Relaxed structures: Pnnm PtGe2(110) on Pm-3n Nb3Sn(110)

3 cells of PtGe2(110) on 2 of Nb3Sn(110), with [1-1-1] along [1-11]; the film is strained by +4.0% and +2.0% in the plane and −1.9% along its normal. The learned potential PET-MAD placed the film on the substrate, for up to three pairs of terminations. DFT then relaxed up to 6 Å on each side of the interface, with the rest of the substrate held and the rest of the film rigid, and the same atoms of each slab alone.

The strained slab of Pnnm PtGe2(110) alone (36 Ge and 18 Pt atoms), relaxed in r2SCAN+rVV10:
54
Lattice="5.2912 7.4828 0 -5.2912 7.4828 0 0 0 24" pbc="T T F"
Ge 2.245 3.194 6.622
Ge 0.481 5.688 6.622
Ge -1.283 8.182 6.622
Ge 4.79 6.872 7.236
Ge 3.026 9.366 7.235
Ge 1.263 11.86 7.236
Pt 0.225 1.779 7.887
Pt -1.538 4.273 7.886
Pt 2.805 5.463 7.873
Pt -3.302 6.768 7.886
Pt 1.042 7.957 7.873
Pt -0.722 10.451 7.873
Ge 0.816 4.064 8.834
Ge -0.948 6.558 8.834
Ge -2.712 9.053 8.834
Ge 2.505 7.117 9.749
Ge 0.741 9.611 9.748
Ge -1.023 12.106 9.748
Ge -0.758 1.071 10.107
Ge -2.521 3.565 10.107
Ge -4.285 6.059 10.107
Ge 0.914 4.113 11.291
Ge -0.85 6.608 11.291
Ge -2.613 9.102 11.291
Pt -1.058 2.721 12.001
Pt -2.822 5.215 12.001
Pt 1.587 6.462 12.002
Pt -4.586 7.71 12.001
Pt -0.177 8.957 12.002
Pt -1.941 11.451 12.002
Ge 4.014 6.306 12.721
Ge 2.251 8.8 12.721
Ge 0.487 11.295 12.721
Ge 0.41 1.889 13.899
Ge -1.354 4.383 13.899
Ge -3.118 6.877 13.899
Ge 0.688 5.819 14.257
Ge -1.076 8.313 14.257
Ge -2.84 10.808 14.257
Ge 4.131 6.385 15.205
Ge 2.367 8.879 15.205
Ge 0.604 11.373 15.205
Pt -0.556 1.201 16.113
Pt -2.32 3.695 16.113
Pt 2.124 4.966 16.116
Pt -4.083 6.189 16.113
Pt 0.361 7.461 16.116
Pt -1.403 9.955 16.116
Ge 0.152 3.568 16.707
Ge -1.612 6.062 16.707
Ge -3.376 8.556 16.707
Ge 2.711 7.245 17.44
Ge 0.948 9.739 17.44
Ge -0.816 12.233 17.44

The interface (36 Ge, 48 Nb, 18 Pt and 16 Sn atoms), relaxed in r2SCAN+rVV10:
118
Lattice="5.2912 7.4828 0 -5.2912 7.4828 0 0 0 40.32" pbc="T T F"
Sn 0 7.468 6.938
Sn 0 14.951 6.938
Nb -2.646 6.739 7.926
Nb 2.645 6.739 7.926
Nb 0.004 4.641 7.982
Nb 0.004 12.124 7.982
Nb -3.974 9.336 8.865
Nb -1.318 9.339 8.864
Nb 1.317 9.336 8.865
Nb 3.973 9.339 8.864
Nb -2.648 4.736 9.559
Nb 2.644 4.736 9.559
Nb -0.002 6.48 9.694
Nb -0.002 13.963 9.694
Sn -0.001 3.742 10.716
Sn -2.646 7.477 10.713
Sn 2.645 7.477 10.713
Sn -0.001 11.225 10.716
Nb -2.648 10.315 11.535
Nb 2.643 10.315 11.535
Nb 0 0.944 11.554
Nb 0 8.427 11.554
Nb -3.968 5.612 12.523
Nb -1.323 5.612 12.523
Nb 1.323 5.612 12.523
Nb 3.968 5.612 12.523
Nb 0 2.806 13.458
Nb -2.646 8.418 13.458
Nb 2.646 8.418 13.458
Nb 0 10.289 13.458
Sn 0 0 14.394
Sn -2.646 3.741 14.394
Sn 2.646 3.741 14.394
Sn 0 7.483 14.394
Nb 0 4.677 15.329
Nb -2.646 6.547 15.329
Nb 2.646 6.548 15.329
Nb 0 12.16 15.329
Nb -1.308 1.877 16.257
Nb 1.311 1.886 16.26
Nb -1.323 9.351 16.27
Nb 1.301 9.377 16.254
Nb -2.656 4.7 17.231
Nb 2.623 4.693 17.226
Nb -0.017 6.538 17.209
Nb -0.002 14.021 17.222
Sn -2.641 7.48 18.123
Sn 2.628 7.507 18.074
Sn -0.021 11.228 18.141
Sn -0.031 3.75 18.158
Nb -0.03 0.979 19.023
Nb -2.64 10.212 19.004
Nb 2.598 10.224 19.042
Nb 0.003 8.475 19.056
Nb -3.997 5.686 19.923
Nb 1.279 5.668 19.901
Nb 3.942 5.663 19.915
Nb -1.34 5.642 20.096
Nb 2.707 8.386 20.936
Nb -0.114 2.748 21.02
Nb -2.619 8.271 21.041
Nb -0.112 10.27 21.025
Ge -5.159 7.628 21.544
Ge 0.062 7.612 21.539
Sn 2.505 3.65 21.59
Sn 2.56 11.134 21.707
Ge -0.253 12.588 22.231
Ge 2.316 6.305 22.381
Ge -2.331 6.204 22.838
Ge -0.058 3.597 23.512
Pt -1.24 8.355 23.662
Pt 4.314 6.927 23.792
Pt 3.196 9.524 23.793
Pt 0.153 6.009 23.924
Pt 1.296 11.983 23.979
Pt -2.964 10.39 24.073
Ge 1.134 8.276 24.656
Ge 2.484 5.306 24.771
Ge -0.548 10.504 24.776
Ge 0.786 13.734 25.63
Ge -2.55 3.626 25.741
Ge 4.453 8.58 25.707
Ge -2.316 7.724 25.923
Ge -0.609 5.164 26.112
Ge 1.161 2.543 26.166
Ge 2.861 5.678 27.235
Ge 1.11 8.189 27.16
Ge -0.651 10.651 27.233
Pt 0.897 4.283 27.97
Pt -0.866 6.777 27.97
Pt 3.542 8.024 27.97
Pt -2.63 9.272 27.97
Pt 1.779 10.519 27.97
Pt 0.015 13.013 27.97
Ge -1.085 2.88 28.689
Ge -2.849 5.374 28.689
Ge -4.613 7.868 28.689
Ge 2.365 3.451 29.867
Ge 0.601 5.945 29.867
Ge -1.162 8.439 29.867
Ge 2.643 7.381 30.225
Ge 0.879 9.875 30.225
Ge -0.884 12.37 30.225
Ge -0.968 2.958 31.174
Ge -2.732 5.453 31.174
Ge -4.496 7.947 31.174
Pt 1.4 2.763 32.081
Pt -0.364 5.257 32.081
Pt 4.08 6.528 32.085
Pt -2.128 7.751 32.081
Pt 2.316 9.023 32.085
Pt 0.552 11.517 32.085
Ge 2.107 5.13 32.675
Ge 0.344 7.624 32.675
Ge -1.42 10.118 32.675
Ge -0.624 1.324 33.409
Ge -2.388 3.818 33.409
Ge -4.152 6.312 33.409
